Relaxed structures: amorphous Fe74P21Co5

A learned potential made each cell by melting and quenching, and DFT then relaxed it at 0 K.

A cell of the glass, with its volume free (5 Co, 74 Fe and 21 P atoms), relaxed in r2SCAN:
100
Lattice="10.5484 0 0 0 10.5484 0 0 0 10.5484" pbc="T T T"
P 4.058 0.51 0.011
Fe 8.232 2.063 0.237
Fe 4.654 5.055 0.186
P 0.204 5.298 0.286
P 7.079 5.638 0.412
Fe 1.052 9.55 0.443
Fe 0.551 2.967 0.459
Fe 7.485 8.028 0.485
Co 8.799 4.351 0.783
Fe 10.199 0.708 1.136
Fe 7.547 10.395 1.132
Fe 6.124 3.503 1.288
Fe 5.49 1.177 1.547
Fe 2.897 3.009 1.475
Fe 2.272 5.451 1.456
Fe 2.711 8.043 1.513
Fe 0.35 7.263 1.677
P 9.429 9.039 1.74
Fe 2.688 0.199 1.831
Co 5.038 8.991 1.807
Fe 8.704 6.482 2.066
P 9.316 2.649 2.163
Fe 6.036 6.601 2.17
P 4.423 4.758 2.376
Fe 0.178 4.587 2.57
Fe 7.501 8.513 2.931
Fe 0.738 1.747 3.004
Fe 7.758 4.39 3.003
Fe 0.875 9.535 3.003
Fe 7.308 1.97 3.064
Fe 3.869 6.78 3.185
Fe 9.016 0.257 3.256
P 6.533 10.418 3.264
Fe 4.413 0.399 3.59
Fe 5.035 2.904 3.59
P 2.858 2.099 3.663
Fe 1.514 6.845 3.739
P 3.167 8.89 3.728
Fe 9.727 8.056 3.911
Fe 2.915 4.41 4.053
P 7.353 6.55 4.097
Fe 9.553 2.982 4.431
Fe 5.583 5.207 4.359
Fe 9.386 5.628 4.403
Fe 5.506 8.168 4.393
Co 2.239 0.222 4.611
P 6.953 3.341 4.852
P 0.81 4.712 4.854
Fe 10.443 0.32 5.14
Fe 7.809 9.911 5.187
Fe 5.893 1.146 5.272
Fe 1.275 2.574 5.403
Fe 1.519 8.705 5.612
Fe 3.383 6.79 5.669
Fe 3.685 2.168 5.816
Fe 8.073 1.668 5.883
Co 8.139 7.421 5.95
P 9.815 8.855 5.977
Fe 4.305 9.981 5.95
P 4.424 4.444 6.067
Fe 0.349 6.602 6.094
Fe 5.953 6.381 6.496
P 6.293 8.712 6.451
Co 9.913 4.103 6.58
P 10.09 1.823 6.837
Fe 2.163 4.68 6.781
Fe 7.107 4.208 7.001
Fe 1.728 0.707 7.08
P 8.724 5.869 7.405
P 2.847 9.182 7.44
Fe 6.453 0.143 7.528
Fe 5.434 2.513 7.507
Fe 9.11 10.336 7.469
Fe 2.191 7.024 7.813
Fe 9.931 7.819 7.936
P 2.98 2.626 7.965
Fe 4.756 8.01 8.068
Fe 4.077 0.509 8.231
Fe 7.999 2.06 8.195
Fe 0.804 2.97 8.236
Fe 4.424 5.241 8.242
Fe 0.372 5.507 8.399
Fe 7.399 8.395 8.448
Fe 0.959 9.483 8.591
Fe 6.754 6.092 8.787
Fe 9.196 3.899 9.036
Fe 10.206 1.075 9.247
P 7.911 0.065 9.415
Fe 6.6 3.779 9.436
Fe 2.262 4.352 9.62
Fe 6.105 1.436 9.781
Fe 9.048 6.503 9.793
Fe 3.199 9.049 9.783
Fe 1.992 1.33 9.883
Fe 4.223 2.828 9.857
P 3.217 6.643 9.89
Fe 1.038 7.294 9.945
Fe 5.772 9.621 9.939
Fe 9.468 9.04 9.958
Fe 5.262 7.366 10.435

A cell of the glass, with its volume free (5 Co, 74 Fe and 21 P atoms), relaxed in r2SCAN:
100
Lattice="10.5566 0 0 0 10.5566 0 0 0 10.5566" pbc="T T T"
Fe 9.425 8.383 0.074
Fe 3.552 10.416 0.059
Fe 8.058 0.391 0.314
P 10.227 1.301 0.34
Fe 1.142 6.85 0.307
Fe 7.941 4.63 0.437
Fe 5.288 5.103 0.6
P 7.715 7.042 0.702
Fe 4.913 8.176 0.733
Fe 6.355 2.436 0.759
P 5.825 10.416 0.824
Fe 2.665 8.405 1.5
P 3.328 1.466 1.577
Fe 1.391 2.686 1.619
Fe 9.726 5.947 1.603
Fe 8.963 2.616 1.747
P 1.207 4.887 1.744
P 0.432 8.589 1.826
Fe 1.481 0.164 1.878
Fe 3.962 3.585 1.947
Fe 3.188 6.047 1.942
Fe 7.074 8.931 2.093
Fe 9.582 10.542 2.148
Fe 7.154 6.088 2.527
Fe 7.043 0.919 2.607
Fe 4.324 10.028 2.554
Fe 6.561 3.527 2.783
P 8.598 4.501 3.012
Fe 9.153 8.133 3.004
P 5.066 5.443 3.059
Fe 1.118 6.724 3.134
Fe 4.903 7.724 3.107
Fe 4.855 1.795 3.314
P 0.371 1.909 3.476
Fe 0.121 4.104 3.538
Fe 2.459 1.291 3.798
Fe 2.517 4.104 3.94
Fe 2.326 9.083 3.909
P 8.388 10.234 4.023
Fe 8.802 2.048 4.176
Fe 9.45 6.238 4.411
Fe 7.052 7.512 4.395
Co 4.85 3.895 4.54
Fe 3.225 6.468 4.536
Fe 0.122 10.42 4.534
Fe 6.282 9.778 4.566
P 4.218 0.221 4.77
Co 7.335 4.642 4.804
P 0.492 7.917 5.004
Fe 6.357 1.774 5.161
Fe 4.327 8.57 5.352
Fe 5.432 6.111 5.479
Fe 8.852 8.525 5.53
Fe 1.242 5.442 5.572
Fe 9.712 4.281 5.746
Fe 1.225 2.669 5.766
Fe 3.688 2.181 5.898
Fe 2.279 10.499 5.978
P 8.095 2.904 6.177
Fe 8.396 0.251 6.331
Fe 3.453 4.576 6.431
Fe 7.918 6.282 6.461
Fe 5.963 3.786 6.685
Co 1.915 7.816 6.678
Fe 5.323 0.186 6.841
Fe 0.113 9.512 6.845
Fe 6.388 8.259 6.922
Fe 10.208 6.705 6.957
Fe 4.001 6.906 7.298
P 3.474 9.213 7.343
P 1.057 1.009 7.555
Fe 9.929 2.461 7.709
P 0.245 4.551 7.734
P 6.054 5.753 7.67
Fe 7.216 1.847 7.838
P 4.668 2.526 7.96
Fe 2.174 3.239 8.103
Fe 8.782 8.412 8.057
Fe 8.473 4.44 8.168
P 7.19 10.146 8.183
Fe 3.265 0.728 8.321
Fe 1.838 5.92 8.536
Fe 9.55 0.215 8.724
P 0.505 8.018 8.745
Fe 4.156 4.778 8.769
Fe 4.988 9.295 8.983
Co 7.615 6.542 9.092
Fe 6.307 3.751 9.243
Co 5.328 6.957 9.31
Fe 2.752 8.299 9.272
Fe 5.735 0.994 9.43
Fe 9.857 6.098 9.478
Fe 1.571 1.587 9.792
Fe 8.464 2.523 9.789
Fe 7.089 8.844 9.987
Fe 0.038 3.821 10.127
Fe 3.992 2.589 10.192
P 3.465 6.477 10.313
Fe 0.966 9.689 10.311
Fe 2.467 4.391 10.477

A cell of the glass, with its volume free (5 Co, 74 Fe and 21 P atoms), relaxed in r2SCAN:
100
Lattice="10.5672 0 0 0 10.5672 0 0 0 10.5672" pbc="T T T"
Fe 4.236 3.855 0.107
Fe 4.787 1.395 0.153
Co 0.938 1.585 0.449
Fe 6.396 5.387 0.364
Fe 8.993 6.034 0.548
Fe 4.139 6.104 0.795
Fe 2.004 5.176 0.875
Fe 9.62 10.445 0.884
Fe 7.193 1.113 0.978
Fe 4.867 8.32 0.972
P 6.149 3.12 1.127
P 0.589 6.798 1.388
Fe 2.927 10.148 1.434
Fe 3.015 2.421 1.652
P 1.013 3.357 1.744
Fe 7.115 9.261 1.671
Fe 0.791 9.011 1.801
P 5.233 10.496 1.817
Fe 7.935 4.52 2.247
Fe 9.107 7.783 2.244
Fe 9.441 2.352 2.274
Fe 6.681 6.829 2.251
Fe 2.635 7.585 2.369
Fe 0.9 0.774 2.69
Fe 5.075 4.338 2.689
Fe 10.293 5.028 2.657
Fe 8.574 0.045 3.04
P 4.384 6.453 3.075
Co 6.914 2.408 3.181
Fe 2.237 5.177 3.341
Fe 4.716 8.776 3.433
Fe 3.849 0.862 3.482
P 10.319 9.384 3.79
Fe 0.81 2.978 3.92
P 3.33 3.067 3.901
Fe 0.635 7.181 3.917
Fe 2.16 9.505 3.895
Fe 6.132 0.047 4
Fe 7.514 8.398 4.027
Fe 8.574 5.977 4.185
P 6.684 4.323 4.332
Fe 5.971 6.511 4.608
Fe 10.117 0.917 4.712
Fe 8.805 3.446 4.685
P 7.831 1.244 4.819
P 0.196 4.934 5.009
Fe 3.177 7.456 5.001
Fe 4.379 4.823 5.089
Fe 2.11 1.236 5.186
Fe 4.557 2.158 5.681
Fe 2.206 3.894 5.741
P 9.703 7.365 5.72
Fe 5.795 8.648 5.725
Fe 3.816 10.14 5.696
Fe 0.968 9.019 6.005
Fe 8.678 9.503 6.04
Fe 0.018 2.847 6.272
Fe 7.571 7.02 6.298
Fe 6.322 0.276 6.522
Fe 6.642 4.538 6.593
Co 1.031 6.527 6.635
Co 9.292 5.241 6.656
P 3.056 5.764 6.718
P 0.447 0.644 6.755
Fe 8.697 1.234 6.861
Fe 5.187 6.535 7.018
P 6.472 2.353 7.246
Fe 2.307 2.162 7.47
Co 3.089 7.986 7.517
Fe 4.056 3.838 7.658
P 4.838 9.396 7.759
Fe 2.281 10.265 7.777
Fe 8.522 3.354 7.93
Fe 0.78 4.341 7.897
Fe 7.092 8.67 7.938
Fe 4.608 1.234 8.237
Fe 9.346 7.459 8.165
Fe 9.951 9.889 8.305
P 1.08 8.166 8.442
Fe 7.293 5.952 8.569
Fe 0.093 1.773 8.715
P 9.377 5.189 8.935
P 5.185 5.261 9.045
Fe 3.016 5.776 9.012
Fe 7.724 1.093 9.053
Fe 6.1 3.219 9.236
Fe 5.025 7.54 9.279
Fe 0.718 6.15 9.574
P 2.706 1.192 9.726
Fe 2.121 3.459 9.692
Fe 3.721 9.712 9.713
P 8.282 9.517 9.862
Fe 6.057 9.922 9.865
Fe 1.199 9.999 10.071
Fe 10.432 3.868 10.438
Fe 7.335 7.581 10.429
Fe 10.12 8.186 10.367
P 9.3 1.896 10.529
Fe 8.044 3.705 10.473
Fe 2.396 7.801 10.469

A cell of the glass, with its volume free (5 Co, 74 Fe and 21 P atoms), relaxed in r2SCAN:
100
Lattice="10.5358 0 0 0 10.5358 0 0 0 10.5358" pbc="T T T"
Fe 2.307 6.358 0.144
Fe 3.328 1.887 0.183
Fe 0.621 8.562 0.174
P 8.141 6.018 0.328
Fe 1.26 4.19 0.496
Fe 7.927 1.98 0.566
P 4.568 5.483 0.633
Fe 4.57 7.669 0.658
Fe 0.182 2.026 0.823
Fe 8.791 8.178 0.763
P 6.432 8.952 0.788
Fe 4.148 10.176 0.944
Fe 9.291 4.124 0.983
P 5.422 1.752 1.163
Fe 1.645 10.504 1.445
Fe 6.772 4.486 1.457
Fe 0.229 6.349 1.572
Fe 4.312 3.612 1.729
Fe 9.416 10.424 1.709
Fe 6.629 6.945 1.867
Fe 2.441 7.865 1.996
Fe 6.682 0.234 2.127
Fe 2.245 2.619 2.209
Fe 2.305 5.173 2.5
Fe 0.084 8.486 2.727
Fe 8.862 2.036 2.77
Fe 4.512 6.04 2.904
Fe 8.752 6.372 2.939
Fe 5.048 8.95 2.893
P 0.4 1.508 2.985
Fe 6.406 2.656 3.032
Fe 7.873 8.786 3.01
Fe 4.024 1.253 3.118
Co 0.122 4.219 3.069
P 8.358 4.101 3.179
P 2.87 9.641 3.263
P 7.771 0.695 4.085
Fe 4.247 3.763 4.062
Fe 0.752 6.501 4.134
Fe 6.62 5.17 4.161
P 5.923 7.394 4.224
Co 9.726 10.315 4.246
Fe 1.838 0.76 4.43
Fe 1.913 3.164 4.486
Fe 3.44 7.676 4.532
P 2.755 5.405 4.688
P 9.512 7.973 4.686
Fe 5.772 1.287 4.992
Fe 10.109 2.346 5.071
Fe 7.685 2.912 5.082
Fe 9.115 5.138 5.14
Fe 6.654 9.514 5.057
Fe 3.986 10.017 5.215
Fe 1.431 8.82 5.273
Fe 3.666 1.97 5.771
P 5.615 3.585 5.804
Fe 4.862 5.852 5.778
Fe 7.578 7.188 5.824
P 0.354 0.164 6.028
Fe 0.727 4.665 5.982
Fe 5.263 8.146 6.441
Fe 7.901 0.766 6.499
Fe 2.216 6.695 6.497
Fe 3.147 4.256 6.736
Fe 10.264 6.966 6.716
Fe 7.35 4.899 6.772
Fe 9.145 9.088 6.77
Fe 2.418 0.338 7.035
Fe 1.317 2.47 6.969
Fe 8.945 3.013 7.072
Co 5.173 0.202 7.181
Fe 3.212 8.709 7.37
P 6.912 9.372 7.377
Fe 6.383 2.387 7.556
P 9.614 5.011 7.745
Fe 10.107 0.998 7.804
P 6.117 6.606 7.785
Fe 5.264 4.475 7.987
Fe 0.815 9.217 7.951
Fe 3.877 2.241 8.236
Fe 1.419 4.979 8.406
Fe 3.878 6.525 8.542
Fe 8.258 6.776 8.543
P 1.638 7.267 8.696
P 8.115 1.646 8.874
P 3.907 0.018 9.002
P 9.506 8.552 9.054
Fe 5.411 8.733 9.079
P 1.757 2.76 9.233
Fe 10.063 3.07 9.298
Fe 7.855 4.166 9.281
Fe 1.748 0.448 9.517
Fe 3.422 4.291 9.619
Fe 7.655 9.83 9.559
Co 5.859 0.922 9.662
Fe 10.217 5.976 9.79
Co 6.174 6.032 9.881
Fe 2.861 8.774 9.945
Fe 9.859 0.172 9.989
Fe 5.659 3.348 10.023
